Relaxed surfaces of LaBa2O3C10 (P21/c)

Miller indices refer to the conventional cell with roughly a = 8.5 Å, b = 12.4 Å, c = 8.6 Å, beta = 90.3°. A slab's termination, or an adsorbate's site, needn't be the most stable one. Unless it was free, the lattice is the bulk crystal's, which may come from another functional.

A (012) slab (40 Ba, 200 C, 20 La and 60 O atoms), relaxed in r2SCAN:
320
Lattice="8.5386 0 0 -0.1923 26.3477 0 0 0 36.1352" pbc="T T F"
O 1.385 6.817 7.236
O 0.9 13.605 7.341
Ba 7.997 25.403 7.923
La 8.112 12.213 8.045
La 2.705 5.613 8.2
Ba 3.05 18.742 8.231
C 5.358 9.259 8.513
C 5.389 22.444 8.524
C 5.912 2.686 8.582
O 0.604 23.46 8.576
O 1.732 3.574 8.693
C 5.372 10.483 8.709
C 5.977 15.852 8.672
C 5.412 23.672 8.738
C 5.696 3.894 8.779
Ba 8.474 7.948 8.815
O 0.636 10.328 8.795
O 1.755 16.922 8.839
C 5.909 17.083 8.828
C 5.336 6.78 9.093
Ba 2.249 14.483 9.101
C 5.513 19.979 9.145
C 5.835 0.211 9.179
C 5.669 13.368 9.171
Ba 8.32 21.322 9.164
C 5.226 8.144 9.374
C 5.3 21.33 9.409
C 5.79 1.577 9.468
C 5.649 14.729 9.471
Ba 2.632 1.664 9.616
O 0.619 26.205 9.945
C 5.403 4.515 10.009
C 5.153 11.101 9.957
C 5.518 17.695 10.049
O 1.482 19.54 10.018
C 5.265 24.282 10.004
O 1.526 6.206 10.093
O 0.542 12.766 10.096
C 5.262 5.923 10.212
C 5.215 12.509 10.204
C 5.326 25.688 10.247
C 5.377 19.104 10.252
Ba 0.02 4.281 10.411
La 0.257 17.474 10.378
Ba 1.899 24.101 10.601
C 5.022 8.704 10.724
C 5.476 2.13 10.804
La 1.533 10.822 10.789
C 5.245 15.298 10.78
C 5.079 21.888 10.756
C 4.952 10.12 10.987
C 5.063 23.298 11.031
C 5.312 3.539 11.054
C 5.219 16.709 11.054
O 0.855 15.654 11.437
O 0.61 22.036 11.441
O 0.523 8.955 11.488
C 4.899 12.959 11.529
O 1.162 2.262 11.619
C 5.056 6.372 11.554
C 5.025 19.544 11.567
C 5.054 26.134 11.583
C 4.939 7.774 11.803
C 4.913 14.365 11.809
C 4.922 20.948 11.822
C 5.229 1.192 11.857
La 8.394 0.509 11.969
Ba 7.938 13.685 12.083
C 4.734 10.596 12.323
La 1.728 20.29 12.308
C 5.047 4.013 12.376
Ba 1.813 7.054 12.396
C 4.908 17.18 12.363
C 4.827 23.771 12.362
C 4.946 5.422 12.62
C 4.705 12.008 12.585
O 0.528 18.406 12.635
C 4.831 18.59 12.618
C 4.811 25.182 12.627
O 0.65 11.609 12.892
O 0.706 25.04 12.874
O 0.258 5.116 13.086
C 4.723 8.25 13.135
C 4.717 14.833 13.142
C 4.689 21.42 13.15
C 4.937 1.663 13.17
C 4.895 3.067 13.431
C 4.597 9.652 13.386
C 4.736 16.235 13.416
C 4.626 22.825 13.412
Ba 7.844 22.949 13.412
Ba 7.766 9.665 13.518
Ba 1.544 16.321 13.783
Ba 1.642 3.22 13.912
C 4.716 5.895 13.945
C 4.557 12.477 13.923
C 4.592 19.061 13.944
C 4.559 25.653 13.946
C 4.701 0.71 14.21
C 4.619 7.302 14.203
C 4.555 13.881 14.196
C 4.554 20.468 14.213
O 0.19 1.105 14.3
O 0.675 20.968 14.268
O 0.033 14.423 14.563
O 0.473 7.689 14.675
C 4.426 10.123 14.721
C 4.451 23.295 14.746
C 4.651 3.539 14.755
C 4.565 16.708 14.752
Ba 7.642 19.097 14.892
C 4.57 4.946 15.012
La 7.771 5.825 14.986
C 4.427 11.528 14.988
C 4.488 18.113 15.014
C 4.392 24.702 15.004
Ba 1.318 12.372 15.242
La 1.163 25.719 15.189
C 4.455 1.181 15.533
C 4.374 7.77 15.526
C 4.42 14.352 15.537
C 4.418 20.94 15.55
O 0.065 23.843 15.703
C 4.427 2.591 15.801
C 4.291 9.176 15.781
C 4.417 15.761 15.811
C 4.378 22.348 15.811
O 0.206 4.014 15.921
O 0.156 17.049 15.893
O -0.023 10.348 15.976
C 4.33 5.418 16.332
C 4.269 12.001 16.326
C 4.205 25.174 16.336
C 4.348 18.587 16.351
Ba 7.429 1.962 16.473
La 7.577 15.168 16.464
C 4.336 0.233 16.6
C 4.232 6.822 16.586
C 4.271 13.407 16.6
C 4.321 19.992 16.615
Ba 1.239 21.79 16.664
La 0.941 8.529 16.835
C 4.249 3.062 17.135
C 4.097 9.649 17.114
C 4.246 16.233 17.148
C 4.228 22.822 17.15
O 0.413 0.082 17.188
O 8.205 6.666 17.251
O 8.193 19.932 17.307
C 4.213 4.469 17.397
C 4.066 11.057 17.382
O 0.019 13.324 17.432
C 4.243 17.64 17.416
C 4.106 24.226 17.406
Ba 7.264 24.472 17.842
C 4.197 0.707 17.937
C 4.015 7.293 17.915
C 4.084 13.881 17.934
Ba 7.182 11.245 17.966
C 4.185 20.466 17.956
C 4.149 2.114 18.198
C 3.969 8.703 18.179
C 4.07 15.288 18.202
Ba 0.972 17.924 18.169
C 4.139 21.876 18.22
Ba 0.89 4.697 18.293
C 4.048 4.943 18.729
C 3.911 11.529 18.719
O 8.135 15.845 18.703
C 3.941 24.7 18.738
O -0.039 9.237 18.828
C 4.088 18.113 18.753
O 7.934 2.739 18.948
O -0.051 22.504 18.884
C 3.926 6.347 18.985
C 3.908 12.936 18.987
C 4.057 19.521 19.021
C 3.905 26.107 19.001
La 7.213 20.64 19.3
C 4.011 2.588 19.535
Ba 6.915 7.379 19.471
C 3.833 9.177 19.52
C 3.883 15.762 19.535
C 3.922 22.347 19.549
Ba 0.918 0.86 19.662
La 0.577 14.001 19.671
C 3.949 3.995 19.799
C 3.806 10.582 19.785
C 3.885 17.169 19.809
C 3.824 23.752 19.803
O 7.998 12.12 20.243
O 8.177 18.821 20.159
O 7.948 25.156 20.214
C 3.92 0.231 20.334
C 3.776 6.821 20.324
C 3.737 13.409 20.324
O 8.089 5.326 20.432
C 3.863 19.993 20.354
C 3.892 1.64 20.603
C 3.736 8.229 20.585
C 3.734 14.817 20.598
C 3.78 21.4 20.609
La 6.991 3.45 20.946
Ba 6.836 16.797 20.893
C 3.762 4.467 21.131
C 3.666 11.056 21.121
C 3.727 17.641 21.147
La 0.383 23.344 21.149
C 3.584 24.223 21.123
Ba 0.512 10.072 21.243
C 3.703 5.875 21.39
C 3.589 12.461 21.383
C 3.728 19.046 21.414
C 3.503 25.631 21.381
O 7.681 21.48 21.46
O 8.121 14.746 21.572
O 8.157 1.716 21.835
C 3.645 2.111 21.925
O 7.48 8.201 21.867
C 3.6 8.702 21.922
C 3.599 15.288 21.939
C 3.535 21.868 21.932
C 3.595 3.517 22.189
C 3.562 10.108 22.192
C 3.597 16.692 22.212
C 3.438 23.274 22.19
Ba 6.512 25.949 22.223
Ba 6.61 12.849 22.352
Ba 0.388 19.504 22.617
Ba 0.31 6.221 22.723
C 3.528 6.344 22.723
C 3.418 12.934 22.719
C 3.557 19.517 22.749
C 3.259 26.102 22.704
C 3.41 1.158 22.965
C 3.465 7.749 22.985
C 3.437 14.336 22.994
C 3.432 20.919 23.001
O 7.896 24.053 23.049
O 7.504 17.56 23.243
O 7.448 4.129 23.261
C 3.343 3.988 23.508
C 3.323 10.579 23.518
O 7.626 10.763 23.5
C 3.208 23.747 23.516
C 3.449 17.162 23.55
Ba 6.341 22.115 23.739
C 3.327 5.398 23.773
La 6.426 8.879 23.827
C 3.246 11.989 23.772
C 3.42 18.574 23.813
C 3.107 25.157 23.759
Ba 0.216 15.484 24.052
La 8.491 2.312 24.166
C 3.118 1.63 24.278
C 3.232 8.222 24.313
C 3.241 14.805 24.326
C 3.215 21.395 24.332
O 7.185 0.559 24.516
C 3.1 3.035 24.552
C 3.129 9.626 24.568
C 3.255 16.211 24.606
O 7.631 20.215 24.647
C 3.098 22.797 24.581
O 7.544 7.133 24.694
O 7.299 13.516 24.698
C 3.091 5.871 25.104
C 2.935 12.461 25.081
C 3.202 19.049 25.148
C 2.842 25.63 25.081
C 2.871 0.691 25.331
La 6.621 18.347 25.347
C 3.075 7.281 25.379
C 2.909 13.871 25.356
C 3.132 20.466 25.411
Ba 6.255 5.068 25.534
Ba 8.134 24.888 25.724
La 7.897 11.695 25.757
C 2.828 3.481 25.888
C 2.777 10.066 25.884
C 2.939 16.661 25.931
C 2.892 23.247 25.924
O 7.612 16.403 26.039
O 6.628 22.963 26.042
C 2.889 4.888 26.132
O 6.672 9.629 26.117
C 2.636 11.474 26.086
C 2.751 24.654 26.126
O 7.535 2.965 26.19
C 3.001 18.068 26.178
Ba 5.714 1.158 26.52
C 2.556 1.244 26.667
C 2.854 7.839 26.727
C 2.505 14.441 26.664
C 2.928 21.026 26.761
C 2.511 2.61 26.957
Ba 8.373 7.847 26.971
C 2.641 9.19 26.99
Ba 5.905 14.686 27.034
C 2.485 15.801 26.964
C 2.818 22.389 27.042
C 2.246 12.087 27.307
O 6.399 12.248 27.297
O 7.518 18.841 27.34
Ba 8.218 21.222 27.32
C 2.742 5.497 27.398
C 2.782 18.686 27.426
C 2.458 25.275 27.356
O 6.422 25.595 27.442
C 2.177 13.318 27.463
C 2.434 0.136 27.553
O 7.55 5.709 27.56
C 2.765 6.726 27.611
C 2.796 19.911 27.622
Ba 5.104 10.428 27.904
La 5.449 23.556 27.935
La 0.042 16.956 28.09
Ba 0.157 3.766 28.212
O 7.254 15.564 28.794
O 6.769 22.352 28.899

A (011) slab (16 Ba, 80 C, 8 La and 24 O atoms), relaxed in r2SCAN with the first 46 atoms held:
128
Lattice="8.5386 0 0 -0.1923 15.1429 0 0 0 29.8532" pbc="T T F"
C 4.179 13.201 12.383
C 4.183 11.77 12.505
O 0.008 2.44 12.746
C 4.245 8.901 12.739
C 4.248 7.471 12.86
La 1.106 10.02 12.864
C 4.274 4.604 13.094
C 4.279 3.173 13.215
C 4.387 0.308 13.45
O 0.271 5.263 13.39
Ba 7.154 12.882 13.446
C 4.16 14.021 13.569
C 4.178 11.153 13.802
C 4.2 9.722 13.924
O 0.089 8.354 13.98
Ba 1.251 0.712 14.09
C 4.283 6.857 14.156
C 4.278 5.426 14.279
C 4.275 2.556 14.513
O 0.175 11.198 14.523
C 4.358 1.129 14.632
Ba 7.25 3.662 14.587
C 4.165 13.403 14.865
C 4.182 11.973 14.988
C 4.181 9.105 15.221
Ba 1.288 6.571 15.266
C 4.263 7.678 15.341
O 8.171 14.178 15.33
C 4.261 4.808 15.575
C 4.256 3.377 15.697
Ba 7.288 9.522 15.763
C 4.339 0.512 15.929
O 8.45 1.88 15.873
C 4.168 14.224 16.051
C 4.187 11.355 16.284
C 4.152 9.926 16.404
Ba 1.192 12.495 16.408
O 8.267 4.97 16.463
C 4.26 7.061 16.638
C 4.264 5.629 16.759
La 7.433 0.214 16.989
C 4.291 2.763 16.993
C 4.294 1.332 17.114
O -0.008 7.793 17.107
C 4.164 13.607 17.348
C 4.167 12.175 17.47
Ba 2.34 9.718 7.437
O 0.301 8.58 7.994
Ba 1.942 1.459 8.123
Ba 7.792 6.465 8.225
C 5.055 7.795 8.312
C 4.901 2.973 8.412
C 4.964 4.232 8.359
C 4.644 14.952 8.63
O 1.158 11.285 8.751
C 4.714 13.702 8.791
C 4.912 10.527 8.882
C 4.848 9.076 9.098
O 0.343 15.101 9.157
C 4.733 5.236 9.32
C 4.743 6.71 9.254
La 7.964 10.153 9.537
C 4.774 2.187 9.582
C 4.754 0.748 9.692
O 1.003 2.602 9.922
C 4.591 12.885 9.922
C 4.625 11.417 10.003
O 8.31 5.498 10.402
C 4.47 8.682 10.411
Ba 1.352 13.178 10.372
C 4.421 7.291 10.517
C 4.521 4.486 10.606
C 4.571 3.032 10.735
La 7.996 1.117 10.796
C 4.594 0.093 10.973
O 0.19 8.784 11.118
C 4.39 13.778 11.08
C 4.36 10.94 11.343
C 4.327 9.53 11.494
La 1.123 4.234 11.573
O -0.125 11.514 11.565
C 4.275 6.643 11.725
C 4.331 5.224 11.816
C 4.423 2.374 12.027
C 4.46 0.929 12.149
O -0.044 14.645 12.134
Ba 7.409 7.037 12.193
Ba 1.13 3.197 17.66
C 4.079 9.304 17.704
O 8.39 10.731 17.72
C 4.115 7.86 17.826
C 4.208 5.01 18.037
C 4.263 3.591 18.128
La 7.416 5.999 18.281
O -0.068 13.863 18.289
C 4.212 0.703 18.36
C 3.986 14.437 18.51
O 8.349 1.449 18.735
C 3.957 11.599 18.773
C 3.944 10.141 18.88
C 3.967 7.202 19.118
La 0.543 9.116 19.057
C 4.017 5.747 19.247
C 4.117 2.942 19.336
C 4.069 1.551 19.442
O 0.229 4.735 19.451
Ba 6.994 12.198 19.481
O 7.535 7.632 19.931
C 3.756 12.491 19.931
C 3.721 13.96 19.85
C 3.785 9.486 20.162
La 0.574 0.081 20.317
C 3.765 8.047 20.271
C 3.806 4.997 20.533
C 3.796 3.523 20.599
O 8.003 10.276 20.696
C 3.691 1.157 20.756
C 3.434 14.849 20.971
C 3.632 11.674 21.062
O 7.188 14.092 21.102
C 3.702 10.424 21.223
C 3.637 7.26 21.442
C 3.483 2.438 21.541
C 3.575 6.002 21.494
Ba 0.747 3.768 21.628
Ba 6.596 8.774 21.73
O 8.238 1.654 21.86
Ba 6.199 0.516 22.416

A (130) slab (24 Ba, 120 C, 12 La and 36 O atoms), relaxed in r2SCAN with the first 72 atoms held:
192
Lattice="8.6242 0 0 0.5712 28.4748 0 0 0 26.6492" pbc="T T F"
C 2.609 1.908 11.285
C 4.05 1.919 11.28
C 6.921 1.966 11.259
C 8.363 1.954 11.264
C 5.145 21.113 11.637
C 6.587 21.125 11.632
C 0.833 21.079 11.653
C 2.274 21.067 11.658
Ba 3.424 8.42 11.849
Ba 3.604 17.762 11.847
Ba 8.117 27.372 11.786
La 7.743 8.248 11.914
Ba 7.916 17.79 11.906
La 3.812 27.216 11.881
C 7.111 11.747 12.04
C 2.8 11.82 12.003
C 4.241 11.788 12.019
C 8.552 11.781 12.023
O 1.757 26.409 12.247
O 5.688 7.463 12.322
O 5.88 26.232 12.292
C 1.893 2.449 12.407
C 6.205 2.449 12.405
C 0.453 2.452 12.404
C 4.765 2.452 12.405
O 1.187 7.318 12.433
O 1.443 16.576 12.362
O 5.755 16.653 12.52
C 7.302 21.674 12.749
C 2.989 21.6 12.784
C 4.431 21.635 12.768
C 8.743 21.642 12.765
C 0.643 12.348 13.131
C 4.954 12.314 13.149
C 2.084 12.359 13.126
C 6.396 12.303 13.155
C 4.051 3.041 13.5
C 6.921 2.996 13.523
C 8.362 3.007 13.518
C 2.609 3.052 13.494
C 0.833 22.188 13.885
C 2.274 22.155 13.9
C 5.145 22.195 13.881
C 6.587 22.229 13.865
O 3.821 27.177 14.129
O 7.818 8.037 14.216
C 2.8 12.906 14.244
C 4.24 12.903 14.245
C 7.112 12.906 14.243
C 8.552 12.903 14.245
O 3.317 7.892 14.327
O 8.133 27.254 14.288
O 7.819 17.421 14.403
O 3.696 17.597 14.357
C 6.205 3.535 14.646
C 0.453 3.574 14.627
C 1.894 3.608 14.609
C 4.764 3.567 14.63
La 1.262 7.107 14.735
Ba 1.66 26.039 14.744
Ba 5.581 6.935 14.8
La 5.764 16.614 14.768
Ba 5.972 26.068 14.803
Ba 1.459 16.457 14.863
C 2.99 22.705 15.017
C 4.431 22.716 15.012
C 7.302 22.763 14.991
C 8.743 22.751 14.996
C 0.642 13.401 15.385
C 2.084 13.389 15.39
C 4.955 13.436 15.369
C 6.396 13.447 15.364
Ba 8.109 25.636 7.741
Ba 3.792 25.697 7.728
Ba 7.762 7.348 7.753
Ba 3.619 16.14 7.861
O 1.454 6.346 7.991
O 5.432 6.364 8.005
La 3.439 7.317 7.986
La 7.909 16.227 8.12
C 1.814 0.038 8.172
C 4.843 0.038 8.17
C 0.524 0.053 8.168
C 6.134 0.06 8.162
O 5.943 15.304 8.245
O 1.658 24.724 8.191
O 1.301 15.232 8.419
O 5.922 24.571 8.381
C 7.357 18.943 8.711
C 8.677 18.939 8.71
C 3.067 19.06 8.654
C 4.355 19.061 8.659
C 0.718 9.884 8.902
C 2.031 9.902 8.895
C 5.01 9.898 8.9
C 6.319 9.884 8.904
C 2.617 0.687 9.141
C 4.041 0.69 9.139
C 8.351 0.743 9.112
C 6.93 0.752 9.108
C 2.254 19.803 9.546
C 5.164 19.814 9.546
C 0.834 19.771 9.561
C 6.584 19.79 9.556
C 4.232 10.645 9.828
C 2.805 10.659 9.82
C 7.116 10.567 9.863
C 8.549 10.575 9.859
O 3.427 6.63 10.118
C 1.89 1.333 10.193
C 4.768 1.346 10.185
C 0.456 1.368 10.175
C 6.202 1.386 10.166
O 7.771 6.698 10.202
O 3.51 15.667 10.31
O 7.977 15.796 10.329
O 7.998 25.336 10.271
O 3.904 25.509 10.3
Ba 1.277 5.458 10.366
Ba 5.606 5.505 10.379
C 4.429 20.525 10.548
C 2.989 20.514 10.552
C 7.303 20.522 10.551
C 8.741 20.503 10.56
Ba 1.652 24.3 10.569
La 5.952 24.474 10.553
La 1.451 14.911 10.707
Ba 5.753 14.677 10.753
C 0.644 11.23 10.913
C 4.958 11.232 10.914
C 6.395 11.191 10.934
C 2.081 11.274 10.891
C 4.047 4.123 15.736
C 8.361 4.125 15.736
C 2.61 4.164 15.715
C 6.924 4.081 15.758
La 7.554 0.444 15.942
Ba 3.252 0.678 15.896
La 3.624 19.356 16.096
Ba 7.925 19.53 16.081
C 0.835 23.327 16.09
C 2.273 23.308 16.099
C 5.147 23.304 16.101
C 6.587 23.316 16.097
Ba 3.399 9.85 16.27
Ba 7.728 9.897 16.283
O 5.672 18.321 16.349
O 1.599 28.033 16.32
O 6.066 28.163 16.339
O 1.234 8.657 16.448
O 1.578 18.494 16.378
O 5.578 8.725 16.532
C 2.803 13.969 16.483
C 4.237 14.009 16.464
C 7.115 14.022 16.457
C 8.549 13.987 16.474
C 4.773 4.71 16.821
C 6.2 4.696 16.83
C 0.456 4.78 16.791
C 1.889 4.788 16.786
C 2.993 24.04 17.093
C 4.412 24.016 17.103
C 7.322 24.027 17.103
C 8.742 24.059 17.088
C 0.654 14.612 17.537
C 2.075 14.603 17.541
C 4.964 14.665 17.51
C 6.388 14.668 17.508
C 2.686 5.471 17.745
C 3.995 5.457 17.749
C 8.287 5.471 17.747
C 6.974 5.453 17.754
C 0.899 24.89 17.939
C 2.22 24.886 17.938
C 5.221 24.769 17.99
C 6.51 24.77 17.996
O 7.704 0.123 18.23
O 3.654 19.259 18.268
O 3.062 0.051 18.404
C 2.871 15.295 18.487
C 4.162 15.317 18.479
C 7.191 15.317 18.477
C 8.481 15.302 18.482
O 7.918 19.105 18.458
La 1.667 27.603 18.529
O 3.573 8.991 18.644
La 5.566 8.038 18.663
O 7.551 9.009 18.658
Ba 5.957 27.69 18.788
Ba 1.243 8.007 18.896
Ba 5.784 18.132 18.921
Ba 1.467 18.194 18.908

A (21-1) slab (24 Ba, 120 C, 12 La and 36 O atoms), relaxed in r2SCAN with the first 70 atoms held:
192
Lattice="15.1441 0 0 5.4298 16.416 0 0 0 27.5863" pbc="T T F"
C 10.392 10.865 11.764
C 11.82 11.001 11.769
C 14.688 11.183 11.918
C 16.119 11.288 11.981
C 3.842 11.471 12.131
C 5.27 11.606 12.136
Ba 4.907 1.1 12.313
Ba 14.599 5.903 12.32
C 8.14 11.789 12.287
O 3.623 3.249 12.371
C 9.571 11.883 12.369
C 12.437 12.107 12.446
O 15.924 3.78 12.539
C 13.868 12.214 12.504
C 16.737 12.406 12.638
C 18.165 12.483 12.744
C 5.888 12.721 12.8
Ba 14.126 2.075 12.907
C 7.319 12.819 12.873
O 12.831 4.217 12.961
O 10.012 4.924 13.027
La 8.785 6.899 12.984
C 10.185 13.016 12.999
C 11.616 13.113 13.073
C 14.485 13.328 13.169
C 15.916 13.425 13.243
O 7.142 5.389 13.256
Ba 8.268 3.148 13.403
C 18.781 13.597 13.407
C 5.067 13.714 13.449
O 4.016 5.856 13.595
La 2.889 7.891 13.588
C 7.935 13.924 13.553
C 9.366 14.029 13.613
C 12.232 14.207 13.769
C 13.663 14.32 13.817
La 2.433 4.22 13.999
O 16.449 6.254 13.992
C 16.529 14.497 13.974
C 17.96 14.602 14.034
C 5.684 14.813 14.138
Ba 12.198 8.963 14.183
C 7.115 14.93 14.179
O 13.324 6.722 14.331
C 9.979 15.101 14.343
C 11.411 15.199 14.417
C 14.28 15.414 14.513
La 11.681 5.211 14.602
O 10.454 7.187 14.56
O 7.634 7.894 14.625
C 15.71 15.51 14.587
Ba 6.339 10.035 14.679
C 18.576 15.707 14.713
C 20.008 15.806 14.787
C 7.73 16.044 14.843
C 9.159 16.12 14.949
O 4.541 8.331 15.047
C 8.029 0.003 15.14
C 12.028 16.313 15.082
C 10.895 0.227 15.217
O 16.842 8.862 15.215
C 12.325 0.322 15.299
Ba 5.866 6.207 15.266
Ba 15.559 11.01 15.273
C 15.195 0.504 15.45
C 1.479 0.64 15.455
C 4.347 0.822 15.605
C 5.777 0.928 15.668
C 8.645 1.11 15.817
C 10.073 1.246 15.822
Ba 15.442 15.131 7.542
O 17.408 15.659 8.785
Ba 9.937 15.943 8.759
C 8.832 5.302 8.925
C 10.099 5.461 8.9
O 11.398 13.77 8.946
C 13.099 5.581 9.102
C 14.41 5.696 9.113
O 14.149 16.386 9.061
C 2.263 5.986 9.177
C 3.535 6.111 9.195
C 6.473 6.219 9.207
Ba 9.512 12.279 9.201
C 7.865 6.319 9.292
La 13.77 0.558 9.353
C 10.823 6.583 9.387
O 8.226 14.227 9.391
C 12.233 6.666 9.457
C 15.085 6.894 9.5
O 15.234 13.804 9.549
C 16.502 6.998 9.579
C 4.268 7.233 9.646
C 5.711 7.32 9.661
C 8.539 7.503 9.835
Ba 17.923 13.42 9.763
La 7.704 1.92 9.855
C 9.976 7.614 9.901
O 19.951 14.898 9.935
C 12.846 7.843 9.988
C 14.276 7.962 10.006
C 17.139 8.143 10.161
C 3.433 8.252 10.203
La 13.069 14.495 10.181
C 6.3 8.467 10.29
O 6.351 0.016 10.438
C 7.727 8.554 10.371
O 3.142 0.53 10.513
Ba 1.975 2.933 10.485
C 10.596 8.75 10.516
C 12.024 8.871 10.548
C 14.893 9.081 10.652
C 16.318 9.174 10.73
O 15.455 1.021 10.8
C 4.052 9.384 10.832
C 5.48 9.486 10.877
La 6.898 15.38 10.874
O 12.497 1.402 10.966
Ba 11.274 3.782 11.012
C 8.344 9.666 11.033
C 9.77 9.751 11.118
Ba 16.011 16.281 11.114
C 12.645 9.998 11.166
C 14.071 10.088 11.245
O 9.379 1.993 11.301
C 16.94 10.279 11.386
C 18.37 10.378 11.445
C 6.095 10.604 11.522
O 6.593 2.755 11.558
Ba 5.323 4.957 11.572
C 7.519 10.692 11.607
C 12.949 1.414 15.98
Ba 15.15 7.152 15.96
O 13.876 9.334 15.997
C 14.373 1.502 16.065
C 2.097 1.735 16.141
C 3.526 1.838 16.2
C 6.393 2.026 16.34
O 11.1 10.073 16.298
C 7.82 2.115 16.418
C 10.696 2.358 16.471
Ba 9.916 12.202 16.507
C 12.127 2.44 16.559
Ba 9.213 8.326 16.58
O 7.977 10.692 16.633
C 14.992 2.618 16.716
La 19.017 13.125 16.712
C 1.271 2.73 16.761
O 5.016 11.067 16.822
C 4.143 2.949 16.856
C 5.571 3.035 16.929
C 8.442 3.242 17.037
O 17.335 11.588 17.043
C 9.87 3.363 17.067
Ba 3.319 9.144 17.14
C 12.748 3.538 17.23
O 14.151 12.03 17.195
C 14.176 3.623 17.315
C 1.89 3.858 17.396
C 3.317 3.977 17.43
La 12.863 13.947 17.437
C 6.188 4.154 17.581
C 7.627 4.271 17.61
O 5.99 13.615 17.627
C 10.492 4.495 17.683
C 11.924 4.583 17.766
La 12.788 10.089 17.76
Ba 8.025 15.071 17.842
C 14.79 4.745 17.968
C 16.226 4.879 17.984
C 3.908 5.154 18.001
C 5.347 5.2 18.091
O 10.696 14.654 18.054
C 8.273 5.434 18.158
C 9.692 5.553 18.209
La 6.706 11.545 18.248
O 17.71 14.271 18.214
C 12.534 5.743 18.335
C 3.148 6.27 18.422
Ba 16.4 16.196 18.386
C 13.939 5.785 18.473
C 16.901 6.089 18.479
O 11.768 12.062 18.548
C 6.092 6.301 18.557
C 7.356 6.439 18.566
C 10.368 6.728 18.667
C 11.688 6.851 18.666
O 14.531 14.696 18.659
O 8.505 12.842 18.841
C 15.925 7.051 18.944
Ba 16.003 12.52 18.85
C 14.659 6.913 18.956
Ba 10.489 13.321 20.073
